Relaxed structures from a DFT study of the aqueous cleavage of the Si-O bond of Si(OH)F2-OH by water; 3 further explicit waters

They can include metastable forms and fragments. Learned potentials proposed many of the starting structures.

The reactants' complex (2 F, 10 H, 6 O and 1 Si atoms, singlet), relaxed in B3LYP-D4 in a continuum of water:
19
pbc="F F F"
O 0.847 -0.507 2.145
Si 1.282 0.948 1.644
F 1.441 1.858 2.953
F 2.755 0.95 1.008
O 0.33 1.659 0.56
O 0.749 0.966 -2.17
O -2.137 0.909 0.232
O -1.136 -0.903 -1.562
O -0.071 -2.312 0.51
H 0.506 -1.21 1.501
H -0.651 1.405 0.501
H 1.65 0.627 -2.291
H 0.735 1.327 -1.259
H -2.52 0.47 1.007
H -1.957 0.186 -0.418
H -1.571 -1.31 -2.326
H -0.439 -0.296 -1.922
H -0.447 -1.873 -0.294
H 0.633 -2.892 0.181

The products' complex (2 F, 10 H, 6 O and 1 Si atoms, singlet), relaxed in B3LYP-D4 in a continuum of water:
19
pbc="F F F"
O 0.526 -1.445 -0.804
Si -0.696 -2.212 -0.092
F -1.199 -3.445 -0.983
F -0.079 -2.915 1.21
O 0.12 0.735 -2.158
O -1.791 1.066 1.228
O -1.991 -1.339 0.254
O 2.264 0.024 0.889
O 0.55 2.03 0.213
H 0.339 -0.64 -1.393
H 0.219 1.359 -1.398
H 1.808 -0.608 0.294
H -0.942 1.475 0.92
H -1.735 1.057 2.196
H -1.907 -0.41 0.647
H -0.795 0.839 -2.461
H 3.173 0.075 0.554
H 1.273 1.422 0.516
H 0.865 2.934 0.367

An intermediate (2 F, 10 H, 6 O and 1 Si atoms, singlet), relaxed in B3LYP-D4 in a continuum of water:
19
pbc="F F F"
O 0.93 1.6 1.618
Si 1.495 0.53 0.488
F 2.483 -0.696 0.925
F 2.823 1.493 0.072
O 0.102 -0.567 1.004
O -1.734 1.056 -1.683
O -2.3 0.404 0.889
O 0.915 0.484 -1.076
O -0.058 -2.879 -0.228
H 1.434 2.424 1.674
H -0.788 0.813 -1.552
H -2.075 0.416 -2.326
H -2.249 0.709 -0.054
H -2.425 1.207 1.418
H -0.834 -0.169 1.017
H 0.55 -3.537 0.147
H 1.467 0.963 -1.714
H 0.217 -2.792 -1.156
H 0.047 -1.459 0.539

An intermediate (2 F, 10 H, 6 O and 1 Si atoms, singlet), relaxed in B3LYP-D4 in a continuum of water:
19
pbc="F F F"
O 0.757 -0.085 1.298
Si -0.538 0.966 1.248
F -0.176 2.538 0.987
F -0.534 1.209 2.922
O -2.11 0.448 1.214
O -0.567 0.791 -0.591
O 0.799 -2.523 -0.027
O -1.198 -1.528 -1.572
O 1.63 1.462 -1.858
H 1.111 -0.231 2.189
H -2.528 0.383 2.085
H -0.871 -0.099 -0.975
H 0.274 1.06 -1.075
H 0.878 -1.661 0.445
H 1.63 -2.623 -0.516
H -2.055 -1.861 -1.263
H -0.515 -2.043 -1.069
H 1.61 2.381 -2.169
H 2.404 1.416 -1.273
